Relaxed structures from a DFT study of cyclo[CCCHCHCHCH] adsorbed on Mo(111)

They can include metastable forms and reference structures, such as a clean host or a free molecule. Learned potentials proposed many of the starting structures, and made any amorphous part.

A slab (C6H4Mo84), relaxed in rev-vdW-DF2 with the first 42 atoms held:
94
Lattice="11.7814 0 0 -5.8907 10.203 0 0 0 27.5" pbc="T T F"
Mo 9.257 0.486 6
Mo 1.683 1.943 6
Mo 5.891 3.401 6
Mo -1.683 4.859 6
Mo 2.525 6.316 6
Mo 6.732 7.774 6
Mo -0.841 9.231 6
Mo 6.732 0.972 6.909
Mo -0.841 2.429 6.909
Mo 3.366 3.887 6.909
Mo 7.574 5.344 6.909
Mo 0 6.802 6.909
Mo 4.208 8.26 6.909
Mo -3.366 9.717 6.909
Mo 0 0 7.818
Mo 4.208 1.458 7.818
Mo 8.415 2.915 7.818
Mo 0.842 4.373 7.818
Mo 5.049 5.83 7.818
Mo -2.525 7.288 7.818
Mo 1.683 8.745 7.818
Mo 9.257 0.486 8.727
Mo 1.683 1.943 8.727
Mo 5.891 3.401 8.727
Mo -1.683 4.859 8.727
Mo 2.525 6.316 8.727
Mo 6.732 7.774 8.727
Mo -0.841 9.231 8.727
Mo 6.732 0.972 9.636
Mo -0.841 2.429 9.636
Mo 3.366 3.887 9.636
Mo 7.574 5.344 9.636
Mo 0 6.802 9.636
Mo 4.208 8.26 9.636
Mo -3.366 9.717 9.636
Mo 0 0 10.545
Mo 4.208 1.458 10.545
Mo 8.415 2.915 10.545
Mo 0.842 4.373 10.545
Mo 5.049 5.83 10.545
Mo -2.525 7.288 10.545
Mo 1.683 8.745 10.545
Mo 9.253 0.49 11.467
Mo 1.68 1.947 11.464
Mo 5.893 3.399 11.477
Mo -1.69 4.856 11.463
Mo 2.524 6.312 11.461
Mo 6.736 7.77 11.461
Mo -0.84 9.234 11.46
Mo 6.73 0.973 12.406
Mo -0.845 2.426 12.394
Mo 3.368 3.879 12.406
Mo 7.569 5.335 12.403
Mo -0.006 6.8 12.385
Mo 4.203 8.255 12.388
Mo -3.375 9.715 12.393
Mo 4.205 1.464 13.274
Mo 8.407 2.912 13.309
Mo 0.838 4.369 13.293
Mo 5.048 5.816 13.27
Mo -2.533 7.294 13.285
Mo 1.679 8.743 13.282
Mo 5.887 10.194 13.294
Mo 9.264 0.49 14.271
Mo 1.667 1.927 14.27
Mo 5.846 3.402 14.3
Mo -1.677 4.854 14.261
Mo 2.516 6.325 14.268
Mo 6.685 7.743 14.261
Mo -0.876 9.263 14.259
Mo -0.839 2.42 15.032
Mo 7.632 5.377 15.049
Mo -0.015 6.814 15.003
Mo 4.192 8.254 15.021
Mo -3.39 9.708 15.021
Mo 6.771 0.908 15.051
Mo 3.282 3.894 15.075
Mo -2.5 7.298 15.749
Mo 1.685 8.714 15.745
Mo 5.883 10.188 15.747
Mo 4.123 1.48 15.791
Mo 8.406 2.923 15.79
Mo 0.776 4.391 15.761
Mo 4.959 5.819 15.787
C 6.323 2.555 16.536
C 6.594 4.017 16.537
C 5.388 2.051 17.536
C 5.9 4.819 17.54
H 5.521 1.064 17.995
C 4.393 2.947 18.027
C 4.652 4.336 18.031
H 6.378 5.692 18.002
H 3.55 2.568 18.612
H 4 4.99 18.619

A slab (C6H4Mo84), relaxed in rev-vdW-DF2 with the first 42 atoms held:
94
Lattice="11.7814 0 0 -5.8907 10.203 0 0 0 27.5" pbc="T T F"
Mo 9.257 0.486 6
Mo 1.683 1.943 6
Mo 5.891 3.401 6
Mo -1.683 4.859 6
Mo 2.525 6.316 6
Mo 6.732 7.774 6
Mo -0.841 9.231 6
Mo 6.732 0.972 6.909
Mo -0.841 2.429 6.909
Mo 3.366 3.887 6.909
Mo 7.574 5.344 6.909
Mo 0 6.802 6.909
Mo 4.208 8.26 6.909
Mo -3.366 9.717 6.909
Mo 0 0 7.818
Mo 4.208 1.458 7.818
Mo 8.415 2.915 7.818
Mo 0.842 4.373 7.818
Mo 5.049 5.83 7.818
Mo -2.525 7.288 7.818
Mo 1.683 8.745 7.818
Mo 9.257 0.486 8.727
Mo 1.683 1.943 8.727
Mo 5.891 3.401 8.727
Mo -1.683 4.859 8.727
Mo 2.525 6.316 8.727
Mo 6.732 7.774 8.727
Mo -0.841 9.231 8.727
Mo 6.732 0.972 9.636
Mo -0.841 2.429 9.636
Mo 3.366 3.887 9.636
Mo 7.574 5.344 9.636
Mo 0 6.802 9.636
Mo 4.208 8.26 9.636
Mo -3.366 9.717 9.636
Mo 0 0 10.545
Mo 4.208 1.458 10.545
Mo 8.415 2.915 10.545
Mo 0.842 4.373 10.545
Mo 5.049 5.83 10.545
Mo -2.525 7.288 10.545
Mo 1.683 8.745 10.545
Mo 9.253 0.484 11.458
Mo 1.687 1.939 11.465
Mo 5.891 3.395 11.465
Mo -1.68 4.861 11.462
Mo 2.521 6.314 11.465
Mo 6.731 7.776 11.463
Mo -0.843 9.235 11.475
Mo 6.727 0.963 12.407
Mo -0.843 2.42 12.386
Mo 3.364 3.877 12.394
Mo 7.574 5.337 12.389
Mo 0 6.801 12.408
Mo 4.209 8.248 12.392
Mo -3.366 9.711 12.405
Mo 4.21 1.451 13.307
Mo 8.41 2.911 13.281
Mo 0.836 4.373 13.292
Mo 5.049 5.829 13.292
Mo -2.519 7.294 13.27
Mo 1.668 8.74 13.274
Mo 5.878 10.194 13.287
Mo 9.235 0.442 14.258
Mo 1.674 1.951 14.271
Mo 5.871 3.408 14.268
Mo -1.7 4.846 14.269
Mo 2.535 6.317 14.272
Mo 6.767 7.75 14.27
Mo -0.833 9.189 14.301
Mo 6.758 1.036 15.048
Mo -0.859 2.41 15.002
Mo 3.355 3.895 15.029
Mo 7.573 5.335 15.019
Mo 4.212 8.24 15.022
Mo -3.441 9.749 15.049
Mo 0.021 6.723 15.077
Mo 11.741 0.018 15.75
Mo 8.426 2.932 15.747
Mo 5.05 5.827 15.746
Mo 4.195 1.446 15.785
Mo 0.84 4.31 15.759
Mo -2.494 7.219 15.786
Mo 1.681 8.668 15.792
C -1.744 9.53 16.533
C -0.34 10.025 16.532
C -2.096 8.534 17.54
C 0.56 9.473 17.539
C -1.056 7.7 18.048
C 0.275 8.167 18.043
H -3.092 8.52 18
H 1.341 10.088 18.001
H -1.301 6.809 18.633
H 1.026 7.628 18.629

A slab (C6H4Mo84), relaxed in rev-vdW-DF2 with the first 42 atoms held:
94
Lattice="11.7814 0 0 -5.8907 10.203 0 0 0 27.5" pbc="T T F"
Mo 9.257 0.486 6
Mo 1.683 1.943 6
Mo 5.891 3.401 6
Mo -1.683 4.859 6
Mo 2.525 6.316 6
Mo 6.732 7.774 6
Mo -0.841 9.231 6
Mo 6.732 0.972 6.909
Mo -0.841 2.429 6.909
Mo 3.366 3.887 6.909
Mo 7.574 5.344 6.909
Mo 0 6.802 6.909
Mo 4.208 8.26 6.909
Mo -3.366 9.717 6.909
Mo 0 0 7.818
Mo 4.208 1.458 7.818
Mo 8.415 2.915 7.818
Mo 0.842 4.373 7.818
Mo 5.049 5.83 7.818
Mo -2.525 7.288 7.818
Mo 1.683 8.745 7.818
Mo 9.257 0.486 8.727
Mo 1.683 1.943 8.727
Mo 5.891 3.401 8.727
Mo -1.683 4.859 8.727
Mo 2.525 6.316 8.727
Mo 6.732 7.774 8.727
Mo -0.841 9.231 8.727
Mo 6.732 0.972 9.636
Mo -0.841 2.429 9.636
Mo 3.366 3.887 9.636
Mo 7.574 5.344 9.636
Mo 0 6.802 9.636
Mo 4.208 8.26 9.636
Mo -3.366 9.717 9.636
Mo 0 0 10.545
Mo 4.208 1.458 10.545
Mo 8.415 2.915 10.545
Mo 0.842 4.373 10.545
Mo 5.049 5.83 10.545
Mo -2.525 7.288 10.545
Mo 1.683 8.745 10.545
Mo 9.25 0.482 11.464
Mo 1.679 1.945 11.461
Mo 5.897 3.407 11.467
Mo -1.681 4.858 11.457
Mo 2.528 6.31 11.465
Mo 6.732 7.767 11.468
Mo -0.837 9.24 11.465
Mo 6.738 0.975 12.398
Mo -0.844 2.418 12.391
Mo 3.368 3.877 12.397
Mo 7.573 5.337 12.398
Mo 0.002 6.797 12.384
Mo 4.2 8.246 12.394
Mo -3.372 9.709 12.394
Mo 11.768 0 13.295
Mo 4.211 1.464 13.261
Mo 8.408 2.912 13.281
Mo 0.843 4.352 13.298
Mo 5.049 5.814 13.306
Mo -2.521 7.298 13.275
Mo 1.671 8.753 13.301
Mo -1.685 4.822 14.22
Mo 9.249 0.486 14.26
Mo 1.683 1.921 14.277
Mo 5.896 3.357 14.273
Mo 2.497 6.309 14.263
Mo 6.688 7.762 14.259
Mo -0.871 9.254 14.279
Mo -0.888 2.42 15.04
Mo 7.636 5.42 15.018
Mo -0.015 6.788 15
Mo 4.189 8.257 15.032
Mo -3.4 9.684 15.013
Mo 6.787 0.908 15.114
Mo 3.316 3.887 15.089
Mo -2.492 7.311 15.741
Mo 5.877 10.192 15.745
Mo 4.222 1.447 15.755
Mo 0.807 4.373 15.758
Mo 4.972 5.779 15.787
Mo 1.687 8.66 15.765
Mo 8.414 2.815 15.883
C 5.186 3.495 16.511
C 6.412 4.33 16.482
C 5.375 2.287 17.362
C 6.821 1.86 17.535
C 7.442 4.202 17.507
H 7.944 5.089 17.902
H 6.96 0.896 18.038
C 7.706 2.911 18.012
H 4.746 2.167 18.265
H 8.485 2.725 18.756
